Relaxed structures: Pna21 ZnGeN2(010) on Pna21 LiB3O5(210)

3 cells of ZnGeN2(010) on 1 of LiB3O5(210), with [001] along [001]; the film is strained by +3.2% and −0.3% in the plane and −1.0% along its normal. The learned potential PET-MAD placed the film on the substrate, for up to three pairs of terminations. DFT then relaxed up to 6 Å on each side of the interface, with the rest of the substrate held and the rest of the film rigid, and the same atoms of each slab alone.

The interface (60 B, 36 Ge, 20 Li, 72 N, 100 O and 36 Zn atoms), relaxed in r2SCAN+rVV10:
324
Lattice="5.168 0 0 0 16.8438 0 0 0 50.4" pbc="T T F"
O 3.426 4.439 6.654
O 3.612 12.521 6.754
O 3.729 10.163 7.053
B 3.021 11.357 7.121
B 4.296 5.191 7.206
O 4.196 6.616 7.369
Li 2.205 3.396 7.492
O 0.193 13.895 7.62
O 1.8 11.367 7.756
B 4.428 12.935 7.795
Li 0.549 16.655 7.849
O 5.082 1.694 7.887
O 0.332 4.688 7.865
B 3.617 9.381 8.149
B 3.923 1.159 8.218
B 4.987 7.312 8.19
O 2.139 14.933 8.241
O 3.767 16.631 8.168
B 1.214 5.454 8.576
O 4.648 8.595 8.593
B 1.195 14.037 8.559
O 2.824 1.942 8.704
O 1.006 6.825 8.73
B 1.694 10.603 8.891
O 2.526 9.473 8.998
O 4.312 12.275 8.989
B 2.829 15.93 9.014
Li 4.977 3.137 9.129
O 2.229 4.81 9.158
B 1.88 1.34 9.542
O 1.771 16.823 9.535
O 1.193 13.324 9.742
O 0.891 10.914 9.919
Li 2.338 7.727 9.961
B 0.207 12.279 9.98
O 3.556 15.333 10.174
O 1.12 2.1 10.395
B 2.856 5.01 10.432
O 3.618 6.305 10.446
O 3.818 3.918 10.657
Li 5.092 9.418 10.665
O 4.454 0.597 10.839
B 4.419 16.096 10.902
Li 2.527 13.986 11.135
O 4.805 12.433 11.319
B 0.321 1.435 11.44
O 0.163 7.608 11.375
O 1.818 5.117 11.453
B 4.416 6.551 11.518
O 0.155 15.417 11.73
B 3.802 3.242 11.824
O 2.232 8.499 11.813
O 3.807 10.304 11.783
B 3.802 11.661 11.826
O 1.223 0.64 12.311
O 4.816 2.445 12.28
B 1.218 7.702 12.27
O 2.729 12.377 12.346
B 1.218 16.127 12.268
B 1.827 4.379 12.575
B 2.857 9.536 12.63
O 2.729 3.32 12.705
O 4.386 5.855 12.666
O 2.232 15.325 12.717
Li 5.16 13.816 12.903
O 1.802 10.372 13.206
B 1.827 11.721 13.187
Li 2.576 1.51 13.48
O 1.223 7.041 13.456
O 1.026 4.643 13.647
B 0.273 5.919 13.679
O 3.61 8.908 13.741
O 1.026 12.504 13.964
B 2.857 15.493 14.027
O 3.61 16.768 14.059
Li 5.16 3.058 14.226
O 3.807 14.371 14.25
B 4.411 9.691 14.519
O 4.386 11.04 14.499
Li 2.576 7.596 14.803
O 0.145 1.248 15
O 4.816 6.086 14.988
O 1.802 15.557 15.04
B 4.411 0.189 15.13
B 0.273 11.876 15.075
O 2.232 2.123 15.425
O 3.807 3.928 15.394
B 3.802 5.285 15.437
O 0.145 9.035 15.36
B 3.802 13.71 15.436
B 1.218 1.326 15.882
B 1.218 9.751 15.88
O 1.223 11.107 15.923
O 4.816 12.913 15.892
O 2.729 6.001 15.957
B 2.857 3.16 16.242
B 1.827 14.847 16.187
O 2.232 8.95 16.329
O 2.729 13.788 16.317
O 4.386 16.323 16.278
Li 5.16 7.44 16.515
O 1.802 3.996 16.818
B 1.827 5.345 16.799
O 1.223 0.665 17.067
Li 2.576 11.977 17.091
O 1.026 15.111 17.258
B 0.273 16.387 17.291
O 3.61 2.532 17.353
O 1.026 6.128 17.576
B 2.857 9.117 17.638
O 3.61 10.393 17.671
Li 5.16 13.526 17.838
O 3.807 7.995 17.862
B 4.411 3.315 18.131
O 4.386 4.664 18.111
Li 2.576 1.22 18.414
O 0.145 11.716 18.612
O 4.816 16.554 18.6
B 0.273 5.5 18.687
O 1.802 9.181 18.651
B 4.411 10.657 18.742
O 0.145 2.659 18.972
B 3.802 7.334 19.047
O 2.232 12.591 19.037
O 3.807 14.396 19.006
B 3.802 15.753 19.049
B 1.221 3.369 19.473
O 1.21 4.73 19.533
O 4.786 6.509 19.505
B 1.214 11.804 19.511
O 2.739 16.468 19.574
B 1.828 8.503 19.819
O 2.273 2.603 19.891
O 4.378 9.922 19.867
B 2.88 13.609 19.882
O 2.75 7.44 19.957
Li 0.007 0.998 20.136
Li 2.778 5.507 20.275
B 1.87 15.793 20.438
O 1.838 14.451 20.461
O 1.182 11.146 20.686
O 1.009 8.757 20.878
B 0.237 10.052 20.885
O 3.663 13.002 20.979
B 2.875 2.748 21.212
O 1.102 16.591 21.227
O 3.564 4.104 21.262
Li 4.913 7.371 21.425
O 3.845 1.675 21.455
B 4.456 13.792 21.744
O 4.45 15.137 21.674
O 1.815 2.802 22.194
O 4.77 10.264 22.182
B 4.333 4.414 22.322
O 5.061 5.611 22.313
B 0.305 15.958 22.308
B 3.859 0.986 22.648
O 3.595 8.249 22.711
B 3.744 9.635 22.799
O 0.029 13.143 22.752
O 1.842 6.722 22.988
O 4.822 0.154 23.068
Li 3.444 12.169 23.119
Li 0.967 11.324 23.191
O 1.174 15.19 23.221
B 0.912 5.778 23.257
B 1.91 2.121 23.359
O 4.464 3.544 23.376
B 1.123 13.822 23.374
O 2.783 1.087 23.529
B 2.572 7.758 23.528
O 2.827 10.365 23.5
O 2.05 13.081 23.99
B 0.463 3.648 24.091
Li 2.578 16.029 24.19
O 1.029 4.881 24.261
O 1.179 2.54 24.432
O 2.317 8.327 24.719
B 2.188 9.874 24.849
O 0.758 10.187 24.787
N 2.937 10.526 25.977
Zn 2.092 12.432 26.094
N 2.804 16.197 26.091
N 2.891 5.094 26.18
Ge 4.799 10.679 26.168
Zn 2.111 6.879 26.313
N 0.111 12.436 26.278
Zn 2.013 1.117 26.415
N 0.083 1.158 26.443
N 0.165 6.884 26.374
Ge 4.491 16.396 26.539
Ge 4.56 5.277 26.584
N 0.151 4.012 27.697
Zn 2.152 4.128 27.718
N 0.157 9.682 27.658
Zn 2.2 9.775 27.743
Ge 4.697 13.392 27.712
N 0.096 15.195 27.67
Zn 2.106 15.267 27.719
Ge 4.691 2.253 27.811
Ge 4.751 7.917 27.786
N 2.83 13.366 27.79
N 2.832 2.203 27.886
N 2.891 7.869 27.91
N 0.254 1.437 29.328
N 0.292 7.076 29.307
Zn 4.743 10.727 29.343
Ge 2.122 12.605 29.342
N 0.259 12.662 29.274
Ge 2.119 1.384 29.406
Zn 4.738 5.159 29.416
Ge 2.158 7.022 29.391
N 2.698 10.819 29.449
Zn 4.72 16.346 29.403
N 2.675 16.421 29.438
N 2.702 5.215 29.466
N 2.687 13.622 30.828
N 2.69 2.403 30.867
Ge 2.146 4.205 30.938
N 2.702 8.021 30.88
Ge 2.146 9.814 30.938
Ge 2.145 15.416 30.935
Zn 4.724 2.315 30.99
N 0.279 4.24 31.039
Zn 4.737 7.93 30.978
N 0.279 9.855 31.039
Zn 4.728 13.521 30.952
N 0.279 15.469 31.039
N 2.864 5.012 32.448
N 2.864 10.627 32.448
N 2.864 16.242 32.448
Zn 2.15 1.331 32.528
Ge 4.729 5.053 32.547
Zn 2.15 6.946 32.528
Ge 4.729 10.668 32.547
Zn 2.15 12.56 32.528
Ge 4.729 16.283 32.547
N 0.111 1.239 32.634
N 0.111 6.854 32.634
N 0.111 12.468 32.634
N 0.112 4.045 34.032
N 0.112 9.66 34.032
N 0.112 15.274 34.032
Ge 4.728 2.246 34.121
Zn 2.151 4.139 34.138
Ge 4.728 7.86 34.121
Zn 2.151 9.753 34.138
Ge 4.728 13.475 34.121
Zn 2.151 15.368 34.138
N 2.863 2.204 34.217
N 2.863 7.819 34.217
N 2.863 13.433 34.217
N 0.279 1.431 35.628
N 0.279 7.045 35.628
N 0.279 12.66 35.628
Ge 2.144 1.391 35.724
Zn 4.736 5.112 35.705
Ge 2.144 7.005 35.724
Zn 4.736 10.726 35.705
Ge 2.144 12.62 35.724
Zn 4.736 16.341 35.705
N 2.695 5.205 35.812
N 2.695 10.82 35.812
N 2.695 16.435 35.812
N 2.694 2.398 37.211
N 2.694 8.013 37.211
N 2.694 13.627 37.211
Zn 4.735 2.305 37.317
Ge 2.144 4.198 37.297
Zn 4.735 7.92 37.317
Ge 2.144 9.812 37.297
Zn 4.735 13.534 37.317
Ge 2.144 15.427 37.297
N 0.279 4.24 37.396
N 0.279 9.855 37.396
N 0.279 15.469 37.396
N 2.864 5.012 38.804
N 2.864 10.627 38.804
N 2.864 16.242 38.804
Zn 2.15 1.331 38.885
Ge 4.729 5.053 38.903
Zn 2.15 6.946 38.885
Ge 4.729 10.668 38.903
Zn 2.15 12.56 38.885
Ge 4.729 16.283 38.903
N 0.111 1.239 38.991
N 0.111 6.854 38.991
N 0.111 12.468 38.991
N 0.104 4.056 40.396
Zn 2.143 4.12 40.448
N 0.104 9.67 40.396
Zn 2.143 9.735 40.448
N 0.104 15.285 40.396
Zn 2.143 15.35 40.448
Ge 4.723 2.251 40.46
Ge 4.723 7.866 40.46
Ge 4.723 13.48 40.46
N 2.856 2.191 40.568
N 2.856 7.806 40.568
N 2.856 13.42 40.568
N 0.269 1.451 41.991
N 0.269 7.066 41.991
N 0.269 12.681 41.991
Ge 2.13 1.387 42.097
Zn 4.728 5.165 42.14
Ge 2.13 7.002 42.097
Zn 4.728 10.779 42.14
Ge 2.13 12.617 42.097
Zn 4.728 16.394 42.14
N 2.719 5.228 42.199
N 2.719 10.843 42.199
N 2.719 16.458 42.199
Ge 1.939 4.04 43.366
Ge 1.939 9.655 43.366
Ge 1.939 15.27 43.366
N 2.716 2.416 43.528
Zn 4.624 2.575 43.462
N 2.716 8.031 43.528
Zn 4.624 8.189 43.462
N 2.716 13.645 43.528
Zn 4.624 13.804 43.462
N 0.267 4.277 43.775
N 0.267 9.891 43.775
N 0.267 15.506 43.775

The strained slab of Pna21 ZnGeN2(010) alone (36 Ge, 72 N and 36 Zn atoms), relaxed in r2SCAN+rVV10:
144
Lattice="5.168 0 0 0 16.8438 0 0 0 30.72" pbc="T T F"
N 2.801 4.959 6.511
N 2.801 10.573 6.511
N 2.801 16.188 6.511
Zn 2.007 1.063 6.808
N 0.091 1.199 6.77
Zn 2.007 6.678 6.808
N 0.09 6.814 6.77
Zn 2.007 12.292 6.808
N 0.09 12.428 6.77
Ge 4.48 5.186 6.906
Ge 4.48 10.801 6.906
Ge 4.48 16.416 6.906
N 0.09 4.006 8.098
Zn 2.101 4.066 8.135
N 0.09 9.62 8.098
Zn 2.101 9.681 8.135
N 0.09 15.235 8.098
Zn 2.101 15.296 8.135
Ge 4.675 2.229 8.19
Ge 4.675 7.844 8.19
Ge 4.675 13.459 8.19
N 2.815 2.172 8.305
N 2.815 7.787 8.305
N 2.815 13.401 8.305
N 0.229 1.428 9.727
N 0.229 7.043 9.727
N 0.229 12.657 9.727
Ge 2.095 1.365 9.825
Zn 4.689 5.111 9.825
Ge 2.095 6.98 9.825
Zn 4.689 10.726 9.825
Ge 2.095 12.595 9.825
Zn 4.689 16.341 9.825
N 2.648 5.179 9.889
N 2.648 10.794 9.889
N 2.648 16.408 9.889
N 2.652 2.38 11.301
N 2.652 7.995 11.301
N 2.652 13.609 11.301
Zn 4.689 2.287 11.404
Ge 2.104 4.176 11.373
Zn 4.689 7.901 11.404
Ge 2.104 9.791 11.373
Zn 4.689 13.516 11.404
Ge 2.104 15.406 11.373
N 0.237 4.219 11.476
N 0.237 9.834 11.476
N 0.237 15.448 11.476
N 2.822 4.992 12.884
N 2.822 10.606 12.884
N 2.822 16.221 12.884
Zn 2.108 1.31 12.964
Ge 4.687 5.033 12.983
Zn 2.108 6.925 12.964
Ge 4.687 10.647 12.983
Zn 2.108 12.539 12.964
Ge 4.687 16.262 12.983
N 0.069 1.218 13.071
N 0.069 6.833 13.071
N 0.069 12.448 13.071
N 0.07 4.024 14.468
N 0.07 9.639 14.468
N 0.07 15.253 14.468
Ge 4.686 2.225 14.557
Zn 2.109 4.118 14.575
Ge 4.686 7.84 14.557
Zn 2.109 9.732 14.575
Ge 4.686 13.454 14.557
Zn 2.109 15.347 14.575
N 2.821 2.183 14.653
N 2.821 7.798 14.653
N 2.821 13.412 14.653
N 0.237 1.41 16.065
Zn 4.694 5.091 16.141
N 0.237 7.025 16.065
Zn 4.694 10.706 16.141
N 0.237 12.639 16.065
Zn 4.694 16.32 16.141
Ge 2.102 1.37 16.161
N 2.653 5.185 16.248
Ge 2.102 6.985 16.161
N 2.653 10.799 16.248
Ge 2.102 12.599 16.161
N 2.653 16.414 16.248
N 2.652 2.377 17.647
N 2.652 7.992 17.647
N 2.652 13.607 17.647
Ge 2.102 4.177 17.734
Ge 2.102 9.792 17.734
Ge 2.102 15.406 17.734
Zn 4.693 2.284 17.754
N 0.237 4.219 17.832
Zn 4.693 7.899 17.754
N 0.237 9.834 17.832
Zn 4.693 13.514 17.754
N 0.237 15.448 17.832
N 2.822 4.992 19.241
N 2.822 10.606 19.241
N 2.822 16.221 19.241
Zn 2.108 1.31 19.321
Ge 4.687 5.033 19.34
Zn 2.108 6.925 19.321
Ge 4.687 10.647 19.34
Zn 2.108 12.539 19.321
Ge 4.687 16.262 19.34
N 0.069 1.218 19.427
N 0.069 6.833 19.427
N 0.069 12.448 19.427
N 0.062 4.035 20.833
N 0.062 9.649 20.833
N 0.062 15.264 20.833
Ge 4.68 2.231 20.896
Zn 2.101 4.099 20.884
Ge 4.68 7.845 20.896
Zn 2.101 9.714 20.884
Ge 4.68 13.46 20.896
Zn 2.101 15.329 20.884
N 2.814 2.17 21.004
N 2.814 7.785 21.004
N 2.814 13.399 21.004
N 0.227 1.431 22.427
N 0.227 7.045 22.427
N 0.227 12.66 22.427
Ge 2.087 1.367 22.533
Ge 2.087 6.981 22.533
Ge 2.087 12.596 22.533
Zn 4.686 5.144 22.576
N 2.677 5.208 22.635
N 2.677 10.822 22.635
Zn 4.686 10.759 22.576
N 2.677 16.437 22.635
Zn 4.686 16.373 22.576
Ge 1.897 4.02 23.802
Ge 1.897 9.634 23.802
Ge 1.897 15.249 23.802
Zn 4.582 2.554 23.898
Zn 4.582 8.168 23.898
Zn 4.582 13.783 23.898
N 2.674 2.395 23.964
N 2.674 8.01 23.964
N 2.674 13.625 23.964
N 0.225 4.256 24.211
N 0.225 9.871 24.211
N 0.225 15.485 24.211

The interface (60 B, 36 Ge, 20 Li, 72 N, 100 O and 36 Zn atoms), relaxed in r2SCAN+rVV10:
324
Lattice="5.168 0 0 0 16.8438 0 0 0 50.4" pbc="T T F"
O 3.426 4.439 6.7
O 3.612 12.521 6.8
O 3.729 10.163 7.099
B 3.021 11.357 7.167
B 4.296 5.191 7.252
O 4.196 6.616 7.415
Li 2.205 3.396 7.538
O 0.193 13.895 7.666
O 1.8 11.367 7.802
B 4.428 12.935 7.84
O 5.082 1.694 7.933
O 0.332 4.688 7.911
Li 0.549 16.655 7.895
B 4.987 7.312 8.236
B 3.617 9.381 8.195
O 3.767 16.631 8.214
B 3.923 1.159 8.264
O 2.139 14.933 8.287
B 1.214 5.454 8.623
O 4.648 8.595 8.639
B 1.195 14.037 8.605
O 2.824 1.942 8.75
O 1.006 6.825 8.776
B 1.694 10.603 8.937
O 2.526 9.473 9.044
O 4.312 12.275 9.035
B 2.829 15.93 9.06
Li 4.977 3.137 9.175
O 2.229 4.81 9.204
B 1.88 1.34 9.588
O 1.771 16.823 9.581
O 1.193 13.324 9.788
Li 2.338 7.727 10.007
O 0.891 10.914 9.965
B 0.207 12.279 10.026
O 3.556 15.333 10.22
O 1.12 2.1 10.441
B 2.856 5.01 10.478
O 3.618 6.305 10.492
O 3.818 3.918 10.703
Li 5.092 9.418 10.711
O 4.454 0.597 10.885
B 4.419 16.096 10.947
Li 2.527 13.986 11.181
O 0.163 7.608 11.421
O 4.805 12.433 11.365
B 0.321 1.435 11.486
O 1.818 5.117 11.499
B 4.416 6.551 11.564
O 3.807 10.304 11.828
O 0.155 15.417 11.776
B 3.802 3.242 11.87
O 2.232 8.499 11.859
B 3.802 11.661 11.872
O 4.816 2.445 12.326
B 1.218 7.702 12.316
B 1.218 16.127 12.314
O 1.223 0.64 12.357
O 2.729 12.377 12.392
B 1.827 4.379 12.621
O 4.386 5.855 12.712
B 2.857 9.536 12.676
O 2.729 3.32 12.751
O 2.232 15.325 12.763
Li 5.16 13.816 12.949
B 1.827 11.721 13.233
O 1.802 10.372 13.252
Li 2.576 1.51 13.526
O 1.223 7.041 13.502
O 1.026 4.643 13.693
B 0.273 5.919 13.725
O 3.61 8.908 13.787
O 1.026 12.504 14.01
B 2.857 15.493 14.072
O 3.61 16.768 14.105
Li 5.16 3.058 14.272
O 3.807 14.371 14.296
O 4.386 11.04 14.545
B 4.411 9.691 14.565
Li 2.576 7.596 14.849
O 0.145 1.248 15.046
O 4.816 6.086 15.034
B 0.273 11.876 15.121
O 1.802 15.557 15.085
B 4.411 0.189 15.176
O 3.807 3.928 15.44
O 0.145 9.035 15.406
O 2.232 2.123 15.471
B 3.802 5.285 15.483
B 3.802 13.71 15.482
B 1.218 1.326 15.928
B 1.218 9.751 15.926
O 4.816 12.913 15.938
O 2.729 6.001 16.003
O 1.223 11.107 15.969
B 1.827 14.847 16.233
B 2.857 3.16 16.288
O 4.386 16.323 16.324
O 2.232 8.95 16.375
O 2.729 13.788 16.363
Li 5.16 7.44 16.561
B 1.827 5.345 16.844
O 1.802 3.996 16.864
O 1.223 0.665 17.113
Li 2.576 11.977 17.137
O 1.026 15.111 17.304
B 0.273 16.387 17.337
O 3.61 2.532 17.399
O 1.026 6.128 17.622
B 2.857 9.117 17.684
O 3.61 10.393 17.717
O 3.807 7.995 17.908
Li 5.16 13.526 17.884
B 4.411 3.315 18.177
O 4.386 4.664 18.157
Li 2.576 1.22 18.46
O 4.816 16.554 18.646
B 0.273 5.5 18.733
O 1.802 9.181 18.697
O 0.145 11.716 18.658
B 4.411 10.657 18.788
O 0.145 2.659 19.018
B 3.802 7.334 19.093
O 2.232 12.591 19.083
O 3.807 14.396 19.052
B 3.802 15.753 19.095
B 1.227 3.373 19.516
O 1.206 4.734 19.591
O 4.798 6.523 19.551
B 1.21 11.814 19.556
O 2.735 16.472 19.605
O 2.289 2.613 19.929
B 1.835 8.522 19.876
O 4.386 9.941 19.924
B 2.852 13.626 19.91
O 2.752 7.454 20.007
Li 5.158 1.019 20.18
O 1.79 14.46 20.445
B 1.836 15.799 20.437
Li 2.634 5.591 20.562
O 1.19 11.184 20.754
O 1.026 8.796 20.945
B 0.231 10.08 20.968
O 3.571 13.011 21.044
O 1.05 16.581 21.214
B 2.834 2.7 21.281
O 3.454 4.086 21.444
O 3.846 1.669 21.522
Li 4.96 7.368 21.457
O 4.387 15.136 21.747
B 4.388 13.787 21.817
O 1.731 2.62 22.207
O 4.719 10.304 22.228
B 0.293 15.947 22.321
O 4.996 5.603 22.39
Li 2.544 11.832 22.358
B 4.284 4.395 22.456
B 3.874 0.938 22.692
O 3.656 8.21 22.691
O 0.048 13.142 22.718
O 1.902 6.659 22.753
B 3.768 9.591 22.872
O 4.881 0.161 23.101
B 0.994 5.72 23.136
O 1.188 15.174 23.196
B 1.123 13.808 23.344
B 1.89 1.973 23.384
B 2.608 7.653 23.414
O 4.521 3.546 23.514
O 2.772 0.949 23.551
O 2.826 10.248 23.615
Li 0.162 11.632 23.888
O 1.342 4.76 24.009
O 2.025 13.045 23.974
B 0.614 3.609 24.065
Li 2.528 15.921 24.245
O 1.262 2.477 24.485
O 2.262 8.117 24.626
O 0.634 9.891 24.745
B 2.061 9.659 24.807
N 5.064 6.687 25.953
N 5.059 12.229 25.951
Zn 1.882 12.384 25.966
N 4.999 1.04 26.149
N 2.748 10.228 26.073
Ge 4.682 10.498 26.133
Zn 1.819 6.724 26.197
N 2.609 16.049 26.215
Zn 1.74 1.07 26.32
N 2.664 4.901 26.357
Ge 4.404 5.164 26.496
Ge 4.371 16.322 26.511
Zn 4.498 13.213 27.54
N 0.067 3.99 27.637
Zn 4.535 7.711 27.619
N 0.119 9.578 27.612
N 0.027 15.136 27.62
Zn 4.465 2.132 27.704
Ge 1.927 3.984 27.747
Ge 1.982 9.541 27.681
N 2.46 13.365 27.706
Ge 1.892 15.144 27.675
N 2.452 2.185 27.83
N 2.512 7.766 27.822
N 2.515 10.587 29.132
Ge 1.926 12.375 29.22
N 2.454 16.174 29.168
Ge 1.902 1.137 29.298
N 2.469 4.965 29.262
Ge 1.93 6.767 29.3
Zn 4.554 10.479 29.283
N 0.067 12.412 29.345
N 0.043 1.171 29.392
Zn 4.505 4.886 29.368
N 0.064 6.806 29.373
Zn 4.497 16.077 29.35
N 2.65 13.173 30.746
N 2.64 1.948 30.793
N 2.646 7.59 30.799
Zn 1.943 9.524 30.839
Ge 4.504 1.994 30.887
Zn 1.929 3.881 30.885
Ge 4.512 7.616 30.877
Ge 4.518 13.211 30.854
Zn 1.938 15.104 30.858
N 5.064 3.793 30.963
N 5.064 9.408 30.963
N 5.064 15.022 30.963
N 5.063 0.986 32.362
Ge 4.513 4.801 32.449
N 5.063 6.6 32.362
Ge 4.513 10.415 32.449
N 5.063 12.215 32.362
Ge 4.513 16.03 32.449
Zn 1.936 1.078 32.468
N 2.648 4.758 32.547
Zn 1.936 6.693 32.468
N 2.648 10.373 32.547
Zn 1.936 12.307 32.468
N 2.648 15.987 32.547
Zn 4.518 2.053 34.036
N 0.065 3.986 33.956
Zn 4.518 7.667 34.036
N 0.065 9.601 33.956
Zn 4.518 13.282 34.036
N 0.065 15.215 33.956
N 2.479 2.144 34.142
Ge 1.929 3.945 34.055
N 2.479 7.759 34.142
Ge 1.929 9.559 34.055
N 2.479 13.374 34.142
Ge 1.929 15.174 34.055
N 2.48 4.953 35.54
N 2.48 10.568 35.54
N 2.48 16.182 35.54
Ge 1.929 1.138 35.629
Zn 4.519 4.86 35.646
Ge 1.929 6.753 35.629
Zn 4.519 10.474 35.646
Ge 1.929 12.367 35.629
Zn 4.519 16.089 35.646
N 0.064 1.18 35.725
N 0.064 6.794 35.725
N 0.064 12.409 35.725
N 2.647 1.953 37.136
N 2.647 7.567 37.136
N 2.647 13.182 37.136
Ge 4.513 1.993 37.232
Zn 1.936 3.887 37.213
Ge 4.513 7.607 37.232
Zn 1.936 9.501 37.213
Ge 4.513 13.222 37.232
Zn 1.936 15.116 37.213
N 5.064 3.793 37.32
N 5.064 9.408 37.32
N 5.064 15.022 37.32
N 5.063 0.986 38.719
N 5.063 6.6 38.719
N 5.063 12.215 38.719
Zn 1.936 1.078 38.825
Ge 4.513 4.801 38.805
Zn 1.936 6.693 38.825
Ge 4.513 10.415 38.805
Zn 1.936 12.307 38.825
Ge 4.513 16.03 38.805
N 2.648 4.758 38.904
N 2.648 10.373 38.904
N 2.648 15.987 38.904
Zn 4.514 2.056 40.345
N 0.056 3.992 40.32
Zn 4.514 7.67 40.345
N 0.056 9.607 40.32
Zn 4.514 13.285 40.345
N 0.056 15.222 40.32
Ge 1.921 3.946 40.399
Ge 1.921 9.56 40.399
Ge 1.921 15.175 40.399
N 2.472 2.141 40.487
N 2.472 7.756 40.487
N 2.472 13.37 40.487
N 2.476 4.954 41.9
N 2.476 10.569 41.9
N 2.476 16.183 41.9
Ge 1.945 1.129 41.997
Ge 1.945 6.744 41.997
Ge 1.945 12.358 41.997
N 0.079 1.156 42.102
Zn 4.503 4.897 42.073
N 0.079 6.77 42.102
Zn 4.503 10.512 42.073
N 0.079 12.385 42.102
Zn 4.503 16.126 42.073
Ge 4.429 2.3 43.274
Ge 4.429 7.915 43.274
Ge 4.429 13.53 43.274
N 2.678 2.004 43.445
Zn 1.799 3.772 43.409
N 2.678 7.618 43.445
Zn 1.799 9.386 43.409
N 2.678 13.233 43.445
Zn 1.799 15.001 43.409
N 5.091 3.862 43.703
N 5.091 9.477 43.703
N 5.091 15.091 43.703

The strained slab of Pna21 ZnGeN2(010) alone (36 Ge, 72 N and 36 Zn atoms), relaxed in r2SCAN+rVV10:
144
Lattice="5.168 0 0 0 16.8438 0 0 0 32" pbc="T T F"
N 5.091 1.079 7.137
N 5.091 6.694 7.137
N 5.091 12.308 7.137
Zn 1.804 0.992 7.429
N 2.683 4.831 7.405
Zn 1.804 6.606 7.429
N 2.683 10.445 7.405
Zn 1.804 12.221 7.429
N 2.683 16.06 7.405
Ge 4.435 5.123 7.556
Ge 4.435 10.738 7.556
Ge 4.435 16.352 7.556
N 0.083 3.982 8.749
N 0.083 9.597 8.749
N 0.083 15.211 8.749
Zn 4.515 2.104 8.766
Ge 1.949 3.954 8.846
Zn 4.515 7.719 8.766
Ge 1.949 9.569 8.846
Zn 4.515 13.334 8.766
Ge 1.949 15.184 8.846
N 2.491 2.166 8.948
N 2.491 7.781 8.948
N 2.491 13.395 8.948
Ge 1.929 1.151 10.441
N 2.48 4.964 10.362
Ge 1.929 6.766 10.441
N 2.48 10.579 10.362
Ge 1.929 12.38 10.441
N 2.48 16.193 10.362
N 0.065 1.199 10.522
Zn 4.523 4.876 10.486
N 0.065 6.813 10.522
Zn 4.523 10.49 10.486
N 0.065 12.428 10.522
Zn 4.523 16.105 10.486
N 2.653 1.968 11.943
N 2.653 7.582 11.943
N 2.653 13.197 11.943
Ge 4.518 2.005 12.029
Zn 1.942 3.9 12.02
Ge 4.518 7.62 12.029
Zn 1.942 9.515 12.02
Ge 4.518 13.234 12.029
Zn 1.942 15.129 12.02
N 5.069 3.805 12.12
N 5.069 9.42 12.12
N 5.069 15.034 12.12
N 5.069 0.998 13.519
N 5.069 6.612 13.519
N 5.069 12.227 13.519
Zn 1.942 1.09 13.626
Ge 4.518 4.813 13.606
Zn 1.942 6.705 13.626
Ge 4.518 10.427 13.606
Zn 1.942 12.32 13.626
Ge 4.518 16.042 13.606
N 2.653 4.77 13.705
N 2.653 10.385 13.705
N 2.653 15.999 13.705
N 0.07 3.998 15.113
N 0.07 9.613 15.113
N 0.07 15.227 15.113
Zn 4.524 2.065 15.193
Ge 1.935 3.957 15.212
Zn 4.524 7.679 15.193
Ge 1.935 9.572 15.212
Zn 4.524 13.294 15.193
Ge 1.935 15.186 15.212
N 2.485 2.156 15.3
N 2.485 7.771 15.3
N 2.485 13.386 15.3
N 2.486 4.965 16.698
N 2.486 10.58 16.698
N 2.486 16.195 16.698
Ge 1.934 1.15 16.787
Zn 4.525 4.872 16.804
Ge 1.934 6.765 16.787
Zn 4.525 10.486 16.804
Ge 1.934 12.379 16.787
Zn 4.525 16.101 16.804
N 0.07 1.192 16.882
N 0.07 6.806 16.882
N 0.07 12.421 16.882
N 2.653 1.965 18.294
N 2.653 7.58 18.294
N 2.653 13.194 18.294
Ge 4.518 2.005 18.39
Zn 1.942 3.899 18.37
Ge 4.518 7.62 18.39
Zn 1.942 9.513 18.37
Ge 4.518 13.234 18.39
Zn 1.942 15.128 18.37
N 5.069 3.805 18.477
N 5.069 9.42 18.477
N 5.069 15.034 18.477
N 5.069 0.998 19.876
N 5.069 6.612 19.876
N 5.069 12.227 19.876
Zn 1.942 1.09 19.983
Ge 4.518 4.813 19.963
Zn 1.942 6.705 19.983
Ge 4.518 10.427 19.963
Zn 1.942 12.32 19.983
Ge 4.518 16.042 19.963
N 2.653 4.77 20.061
N 2.653 10.385 20.061
N 2.653 15.999 20.061
Zn 4.52 2.068 21.502
N 0.062 4.005 21.477
Zn 4.52 7.683 21.502
N 0.062 9.619 21.477
Zn 4.52 13.297 21.502
N 0.062 15.234 21.477
N 2.478 2.153 21.645
Ge 1.926 3.958 21.556
N 2.478 7.768 21.645
Ge 1.926 9.572 21.556
N 2.478 13.383 21.645
Ge 1.926 15.187 21.556
N 2.482 4.966 23.058
N 2.482 10.581 23.058
N 2.482 16.195 23.058
Ge 1.951 1.141 23.154
Zn 4.509 4.909 23.231
Ge 1.951 6.756 23.154
Zn 4.509 10.524 23.231
Ge 1.951 12.37 23.154
Zn 4.509 16.139 23.231
N 0.085 1.168 23.259
N 0.085 6.782 23.259
N 0.085 12.397 23.259
Ge 4.434 2.312 24.431
Ge 4.434 7.927 24.431
Ge 4.434 13.542 24.431
N 2.684 2.016 24.603
Zn 1.804 3.784 24.567
N 2.684 7.63 24.603
Zn 1.804 9.398 24.567
N 2.684 13.245 24.603
Zn 1.804 15.013 24.567
N 5.097 3.874 24.86
N 5.097 9.489 24.86
N 5.097 15.104 24.86
